Relaxed structures: F-43m CdTe(100) on R-3m CuAlO2(01-12)

4 cells of CdTe(100) on 5 of CuAlO2(01-12), with [010] along [20-2-1]; the film is strained by +0.7% and −2.9% in the plane and +1.7% along its normal. The learned potential PET-MAD placed the film on the substrate, for up to three pairs of terminations. DFT then relaxed up to 6 Å on each side of the interface, with the rest of the substrate held and the rest of the film rigid, and the same atoms of each slab alone.

The interface (40 Al, 28 Cd, 40 Cu, 80 O and 28 Te atoms), relaxed in r2SCAN+rVV10:
216
Lattice="2.8343 5.8806 0 -11.3372 5.8806 0 0 0 53.76" pbc="T T F"
O -4.253 2.818 6.757
O -1.418 2.818 6.757
O -9.921 8.699 6.757
O -7.087 8.699 6.757
O -4.253 8.699 6.757
Cu -1.417 1.032 7.245
Cu -9.92 6.912 7.245
Cu -7.086 6.912 7.245
Cu -4.251 6.912 7.245
Cu -1.417 6.912 7.245
Al -5.669 3.791 7.321
Al -2.835 3.791 7.321
Al -0.001 3.791 7.321
Al -8.504 9.671 7.321
Al -5.669 9.671 7.321
O -7.087 5.087 7.666
O -4.252 5.087 7.666
O -1.418 5.087 7.666
O 1.416 5.087 7.666
O -7.087 10.967 7.666
O -5.67 3.541 9.155
O -2.835 3.541 9.155
O -0.001 3.541 9.155
O -8.504 9.421 9.155
O -5.67 9.421 9.155
Cu -2.833 1.752 9.626
Cu 0.001 1.752 9.626
Al -7.087 4.711 9.596
Al -4.253 4.711 9.596
Al -1.418 4.711 9.596
Al 1.416 4.711 9.596
Cu -8.502 7.633 9.626
Cu -5.668 7.633 9.626
Cu -2.833 7.633 9.626
Al -7.087 10.591 9.596
O -8.503 5.853 10.104
O -5.669 5.853 10.104
O -2.835 5.853 10.104
O 0 5.853 10.104
O -8.503 11.734 10.104
O -7.086 4.255 11.452
O -4.252 4.255 11.452
O -1.417 4.255 11.452
O 1.417 4.255 11.452
O -7.086 10.135 11.452
Cu -4.252 2.466 11.962
Cu -1.417 2.466 11.962
Al -8.503 5.406 11.962
Al -5.669 5.406 11.962
Al -2.834 5.406 11.962
Al 0 5.406 11.962
Cu -9.92 8.346 11.962
Cu -7.086 8.346 11.962
Cu -4.252 8.346 11.962
Al -8.503 11.286 11.962
O -9.92 6.558 12.48
O -7.086 6.558 12.48
O -4.252 6.558 12.48
O -1.417 6.557 12.48
O 1.417 6.557 12.48
O -8.503 4.937 13.801
O -5.669 4.937 13.801
O -2.834 4.937 13.801
O 0 4.937 13.801
O -8.503 10.818 13.801
Cu -5.669 3.148 14.319
Cu -2.834 3.148 14.319
Cu 0 3.148 14.319
Al -9.92 6.089 14.319
Al -7.086 6.089 14.319
Al -4.252 6.089 14.319
Al -1.417 6.089 14.319
Al 1.417 6.089 14.319
Cu -8.503 9.029 14.319
Cu -5.669 9.029 14.319
O 0 1.36 14.838
O -8.503 7.241 14.838
O -5.669 7.241 14.838
O -2.834 7.241 14.838
O 0 7.241 14.838
O -9.92 5.62 16.159
O -7.086 5.62 16.159
O -4.251 5.62 16.159
O -1.417 5.62 16.159
O 1.417 5.62 16.159
Al 0 0.891 16.677
Cu -7.086 3.832 16.677
Cu -4.252 3.831 16.677
Cu -1.417 3.831 16.677
Cu 1.417 3.831 16.677
Al -8.503 6.772 16.677
Al -5.669 6.772 16.677
Al -2.834 6.772 16.677
Al 0 6.772 16.677
Cu -7.086 9.712 16.677
O -1.417 2.043 17.195
O -9.92 7.924 17.195
O -7.086 7.924 17.195
O -4.252 7.924 17.195
O -1.417 7.924 17.195
O 0 0.422 18.517
O -8.503 6.303 18.517
O -5.669 6.303 18.517
O -2.834 6.303 18.517
O 0 6.303 18.517
Al -1.417 1.574 19.035
Cu -8.503 4.515 19.035
Cu -5.669 4.515 19.035
Cu -2.834 4.515 19.035
Cu 0 4.515 19.035
Al -9.92 7.455 19.035
Al -7.086 7.455 19.035
Al -4.252 7.455 19.035
Al -1.417 7.455 19.035
Cu -8.503 10.395 19.035
O 0.001 2.726 19.549
O -8.504 8.607 19.548
O -5.667 8.605 19.546
O -2.835 8.604 19.546
O -2.836 2.725 19.55
O -1.412 1.12 20.892
O -9.918 7.011 20.897
O -7.088 7.006 20.895
O -4.255 6.999 20.896
O -1.419 7.001 20.891
Cu -9.91 5.226 21.348
Al -2.833 2.256 21.401
Al 0.003 2.272 21.403
Cu -7.083 5.221 21.364
Cu -4.254 5.218 21.374
Cu -1.413 5.224 21.38
Cu 1.402 5.222 21.381
Al -5.673 8.148 21.393
Al -2.832 8.137 21.393
Al -8.507 8.163 21.404
O -1.418 3.433 21.844
O -7.082 9.322 21.833
O -4.238 9.307 21.837
O -4.264 3.431 21.855
O 1.41 3.439 21.876
O -2.835 1.867 23.296
O -0.007 1.878 23.322
O -8.489 7.801 23.316
O -5.671 7.765 23.329
O -2.838 7.757 23.332
Al -4.268 9.025 23.65
Al -4.24 3.13 23.669
Al -1.424 3.175 23.665
Al 1.423 3.168 23.731
Cu -8.475 5.986 23.709
Al -7.084 9.084 23.669
Cu -0.009 0.085 23.78
Cu -5.666 5.935 23.757
Cu -2.845 5.934 23.796
Cu -0.018 5.935 23.83
O -5.65 10.087 24.109
O -2.848 4.127 24.216
O -8.491 10.077 24.229
O -5.682 4.122 24.286
O -0.014 4.123 24.267
Cd -0.328 1.083 26.455
Cd -6.081 4.494 26.622
Te -0.09 6.555 26.881
Te -9.294 8.093 26.908
Te -3.635 5.422 27.147
Te -5.655 9.339 27.191
Cd 0.945 4.363 28.522
Cd -3.203 2.992 28.581
Cd -8.952 5.825 28.682
Cd -4.644 7.353 28.919
Te -1.101 3.676 30.336
Te -8.31 11.03 30.318
Te -6.876 6.595 30.42
Te -2.431 8.153 30.411
Cd -0.427 1.483 31.98
Cd -6.096 4.424 31.98
Cd -1.844 5.894 31.98
Cd -7.513 8.834 31.98
Te -3.97 5.159 33.675
Te 0.281 6.629 33.675
Te -9.639 8.099 33.675
Te -5.387 9.569 33.675
Cd -3.261 2.954 35.298
Cd 0.99 4.424 35.298
Cd -8.93 5.894 35.298
Cd -4.678 7.364 35.298
Te -1.136 3.688 36.993
Te -6.805 6.629 36.993
Te -2.553 8.099 36.993
Te -8.222 11.039 36.993
Cd -0.427 1.483 38.615
Cd -6.096 4.424 38.615
Cd -1.844 5.894 38.615
Cd -7.513 8.834 38.615
Te -3.97 5.159 40.31
Te 0.281 6.629 40.31
Te -9.639 8.099 40.31
Te -5.387 9.569 40.31
Cd -3.261 2.954 41.933
Cd 0.99 4.424 41.933
Cd -8.93 5.894 41.933
Cd -4.678 7.364 41.933
Te -1.147 3.681 43.62
Te -6.815 6.621 43.62
Te -2.537 8.089 43.621
Te -8.205 11.03 43.621
Cd -0.426 1.474 45.244
Cd -6.094 4.415 45.244
Cd -1.833 5.886 45.265
Cd -7.501 8.826 45.265
Cd -3.258 2.951 47.022
Te -4.077 5.452 46.983
Cd -8.927 5.891 47.022
Te 0.393 6.327 46.996
Te -9.745 8.392 46.983
Te -5.276 9.268 46.996

The strained slab of F-43m CdTe(100) alone (28 Cd and 28 Te atoms), relaxed in r2SCAN+rVV10:
56
Lattice="2.8343 5.8806 0 -11.3372 5.8806 0 0 0 33.6" pbc="T T F"
Cd -0.425 1.482 6.757
Cd -6.094 4.422 6.757
Te -3.616 5.267 6.814
Te -0.069 6.519 6.814
Te -9.284 8.207 6.814
Te -5.739 9.459 6.814
Cd -3.262 2.951 8.489
Cd 0.991 4.421 8.472
Cd -8.931 5.892 8.488
Cd -4.678 7.362 8.472
Te -1.128 3.676 10.188
Te -6.797 6.616 10.188
Te -2.564 8.113 10.189
Te -8.233 11.054 10.189
Cd -0.425 1.484 11.802
Cd -6.094 4.425 11.802
Cd -1.843 5.895 11.802
Cd -7.511 8.835 11.802
Te -3.969 5.16 13.497
Te 0.283 6.63 13.497
Te -9.638 8.1 13.497
Te -5.386 9.57 13.497
Cd -3.26 2.955 15.119
Cd 0.992 4.425 15.119
Cd -8.929 5.895 15.119
Cd -4.677 7.365 15.119
Te -1.135 3.689 16.814
Te -6.803 6.63 16.814
Te -2.552 8.1 16.814
Te -8.22 11.04 16.814
Cd -0.425 1.484 18.436
Cd -6.094 4.425 18.436
Cd -1.843 5.895 18.436
Cd -7.511 8.835 18.436
Te -3.969 5.16 20.132
Te 0.283 6.63 20.132
Te -9.638 8.1 20.132
Te -5.386 9.57 20.132
Cd -3.26 2.955 21.754
Cd 0.992 4.425 21.754
Cd -8.929 5.895 21.754
Cd -4.677 7.365 21.754
Te -1.145 3.682 23.441
Te -6.814 6.622 23.441
Te -2.535 8.091 23.442
Te -8.204 11.031 23.442
Cd -0.424 1.475 25.066
Cd -6.093 4.416 25.066
Cd -1.831 5.887 25.087
Cd -7.5 8.827 25.087
Cd -3.257 2.952 26.843
Te -4.075 5.453 26.805
Cd -8.925 5.892 26.843
Te 0.394 6.329 26.818
Te -9.744 8.393 26.805
Te -5.274 9.269 26.818

The interface (40 Al, 28 Cd, 40 Cu, 80 O and 28 Te atoms), relaxed in r2SCAN+rVV10:
216
Lattice="2.8343 5.8806 0 -11.3372 5.8806 0 0 0 57.6" pbc="T T F"
O -4.253 2.818 7.141
O -1.418 2.818 7.141
O -9.921 8.699 7.141
O -7.087 8.699 7.141
O -4.253 8.699 7.141
Cu -1.417 1.032 7.629
Cu -9.92 6.912 7.629
Cu -7.086 6.912 7.629
Cu -4.251 6.912 7.629
Cu -1.417 6.912 7.629
Al -5.669 3.791 7.706
Al -2.835 3.791 7.706
Al -0.001 3.791 7.706
Al -8.504 9.671 7.706
Al -5.669 9.671 7.706
O -7.087 5.087 8.051
O -4.252 5.087 8.051
O -1.418 5.087 8.051
O 1.416 5.087 8.051
O -7.087 10.967 8.051
O -5.67 3.541 9.539
O -2.835 3.541 9.539
O -0.001 3.541 9.539
O -8.504 9.421 9.539
O -5.67 9.421 9.539
Cu -2.833 1.752 10.011
Cu 0.001 1.752 10.011
Al -7.087 4.711 9.981
Al -4.253 4.711 9.981
Al -1.418 4.711 9.981
Al 1.416 4.711 9.981
Cu -8.502 7.633 10.011
Cu -5.668 7.633 10.011
Cu -2.833 7.633 10.011
Al -7.087 10.591 9.981
O -8.503 5.853 10.488
O -5.669 5.853 10.488
O -2.835 5.853 10.488
O 0 5.853 10.488
O -8.503 11.734 10.488
O -7.086 4.255 11.836
O -4.252 4.255 11.836
O -1.417 4.255 11.836
O 1.417 4.255 11.836
O -7.086 10.135 11.836
Cu -4.252 2.466 12.346
Cu -1.417 2.466 12.346
Al -8.503 5.406 12.346
Al -5.669 5.406 12.346
Al -2.834 5.406 12.346
Al 0 5.406 12.346
Cu -9.92 8.346 12.346
Cu -7.086 8.346 12.346
Cu -4.252 8.346 12.346
Al -8.503 11.286 12.346
O -9.92 6.558 12.864
O -7.086 6.558 12.864
O -4.252 6.558 12.864
O -1.417 6.557 12.864
O 1.417 6.557 12.864
O -8.503 4.937 14.186
O -5.669 4.937 14.186
O -2.834 4.937 14.186
O 0 4.937 14.186
O -8.503 10.818 14.186
Cu -5.669 3.148 14.704
Cu -2.834 3.148 14.704
Cu 0 3.148 14.704
Al -9.92 6.089 14.704
Al -7.086 6.089 14.704
Al -4.252 6.089 14.704
Al -1.417 6.089 14.704
Al 1.417 6.089 14.704
Cu -8.503 9.029 14.704
Cu -5.669 9.029 14.704
O 0 1.36 15.222
O -8.503 7.241 15.222
O -5.669 7.241 15.222
O -2.834 7.241 15.222
O 0 7.241 15.222
O -9.92 5.62 16.543
O -7.086 5.62 16.543
O -4.251 5.62 16.543
O -1.417 5.62 16.543
O 1.417 5.62 16.543
Al 0 0.891 17.061
Cu -7.086 3.832 17.061
Cu -4.252 3.831 17.061
Cu -1.417 3.831 17.061
Cu 1.417 3.831 17.061
Al -8.503 6.772 17.061
Al -5.669 6.772 17.061
Al -2.834 6.772 17.061
Al 0 6.772 17.061
Cu -7.086 9.712 17.061
O -1.417 2.043 17.58
O -9.92 7.924 17.58
O -7.086 7.924 17.58
O -4.252 7.924 17.58
O -1.417 7.924 17.58
O 0 0.422 18.901
O -8.503 6.303 18.901
O -5.669 6.303 18.901
O -2.834 6.303 18.901
O 0 6.303 18.901
Al -1.417 1.574 19.419
Cu -8.503 4.515 19.419
Cu -5.669 4.515 19.419
Cu -2.834 4.515 19.419
Cu 0 4.515 19.419
Al -9.92 7.455 19.419
Al -7.086 7.455 19.419
Al -4.252 7.455 19.419
Al -1.417 7.455 19.419
Cu -8.503 10.395 19.419
O -2.835 2.726 19.936
O 0 2.725 19.931
O -8.504 8.606 19.93
O -5.669 8.605 19.927
O -2.833 8.607 19.934
O -1.418 1.121 21.278
O -9.923 6.999 21.273
O -7.087 7 21.268
O -4.249 6.997 21.272
O -1.415 7.003 21.278
Cu -9.922 5.218 21.75
Cu -7.094 5.22 21.744
Cu -1.415 5.221 21.748
Al -2.836 2.265 21.795
Al -0.002 2.26 21.783
Cu -4.245 5.213 21.76
Cu 1.418 5.221 21.76
Al -8.505 8.139 21.778
Al -5.669 8.138 21.771
Al -2.829 8.148 21.786
O -1.411 3.435 22.231
O 1.415 3.43 22.231
O -7.086 9.311 22.222
O -4.262 9.313 22.217
O -4.246 3.428 22.26
O -2.816 1.872 23.712
O 0 1.874 23.7
O -8.498 7.734 23.673
O -5.674 7.746 23.682
O -2.853 7.759 23.684
Al -7.093 9.024 24.038
Al -4.256 9.044 24.034
Al -4.241 3.15 24.117
Al -1.413 3.178 24.054
Al 1.414 3.151 24.052
Cu -5.685 5.933 24.088
Cu -2.83 5.943 24.124
Cu -0.01 0.041 24.166
Cu -8.497 5.909 24.15
Cu 0.018 5.926 24.152
O -5.689 4.17 24.58
O -2.816 4.169 24.613
O -8.507 9.985 24.618
O -5.675 9.982 24.639
O 0.009 4.135 24.652
Te -9.881 6.286 26.703
Te -2.012 8.107 26.878
Cd -4.61 4.339 28.571
Cd -6.489 10.391 28.652
Cd -0.668 6.851 28.82
Cd -10.357 7.761 28.878
Te -6.982 4.399 30.233
Te -2.846 5.74 30.279
Te -8.268 8.884 30.323
Te -1.329 1.454 30.43
Cd -7.72 6.551 31.92
Cd -3.546 8.047 31.891
Cd -2.106 3.676 31.996
Cd 2.167 5.059 31.982
Te -4.213 2.893 33.637
Te 0.039 4.363 33.637
Te -9.881 5.833 33.637
Te -5.63 7.303 33.637
Cd 0.748 2.158 35.259
Cd -4.921 5.098 35.259
Cd -0.669 6.568 35.259
Cd -6.338 9.508 35.259
Te -1.378 1.422 36.954
Te -7.047 4.363 36.954
Te -2.795 5.833 36.954
Te -8.464 8.773 36.954
Cd -2.086 3.628 38.577
Cd 2.165 5.098 38.577
Cd -7.755 6.568 38.577
Cd -3.503 8.038 38.577
Te -4.213 2.893 40.272
Te 0.039 4.363 40.272
Te -9.881 5.833 40.272
Te -5.63 7.303 40.272
Cd 0.748 2.158 41.894
Cd -4.921 5.098 41.894
Cd -0.669 6.568 41.894
Cd -6.338 9.508 41.894
Te -1.378 1.422 43.589
Te -7.047 4.363 43.589
Te -2.795 5.833 43.589
Te -8.464 8.773 43.589
Cd -2.084 3.65 45.201
Cd 2.18 5.078 45.203
Cd -7.753 6.591 45.201
Cd -3.489 8.019 45.203
Te -4.204 2.894 46.906
Te 0.04 4.372 46.917
Te -9.872 5.834 46.906
Te -5.629 7.313 46.917
Cd 0.213 1.99 48.427
Cd -5.456 4.931 48.427
Cd -0.138 6.747 48.441
Cd -5.806 9.687 48.441
Te -1.361 1.391 50.519
Te -7.03 4.331 50.519

The strained slab of F-43m CdTe(100) alone (28 Cd and 28 Te atoms), relaxed in r2SCAN+rVV10:
56
Lattice="2.8343 5.8806 0 -11.3372 5.8806 0 0 0 38.4" pbc="T T F"
Te -4.243 2.868 7.269
Te -10.028 5.808 7.276
Cd -4.681 4.525 9.32
Cd -0.816 7.162 9.336
Cd -10.364 7.485 9.33
Cd -6.496 10.122 9.327
Te -7.019 4.383 10.927
Te -2.77 5.846 10.915
Te -8.433 8.78 10.914
Te -1.351 1.442 10.951
Cd -2.068 3.651 12.563
Cd 2.151 5.087 12.554
Cd -7.734 6.582 12.56
Cd -3.521 8.038 12.553
Te -4.208 2.901 14.246
Te 0.043 4.372 14.246
Te -9.877 5.842 14.246
Te -5.626 7.312 14.246
Cd 0.752 2.167 15.868
Cd -4.917 5.107 15.868
Cd -0.665 6.577 15.868
Cd -6.334 9.517 15.868
Te -1.374 1.431 17.564
Te -7.043 4.372 17.564
Te -2.791 5.842 17.564
Te -8.46 8.782 17.564
Cd -2.082 3.637 19.186
Cd 2.169 5.107 19.186
Cd -7.751 6.577 19.186
Cd -3.499 8.047 19.186
Te -4.208 2.901 20.881
Te 0.043 4.372 20.881
Te -9.877 5.842 20.881
Te -5.626 7.312 20.881
Cd 0.752 2.167 22.503
Cd -4.917 5.107 22.503
Cd -0.665 6.577 22.503
Cd -6.334 9.517 22.503
Te -1.374 1.431 24.198
Te -7.043 4.372 24.198
Te -2.791 5.842 24.198
Te -8.46 8.782 24.198
Cd -2.08 3.659 25.81
Cd 2.184 5.087 25.813
Cd -7.749 6.6 25.81
Cd -3.485 8.028 25.813
Te -4.2 2.903 27.515
Te 0.044 4.381 27.526
Te -9.868 5.843 27.515
Te -5.625 7.322 27.526
Cd 0.217 1.999 29.036
Cd -5.452 4.94 29.036
Cd -0.134 6.756 29.05
Cd -5.802 9.696 29.05
Te -1.357 1.4 31.129
Te -7.026 4.34 31.129
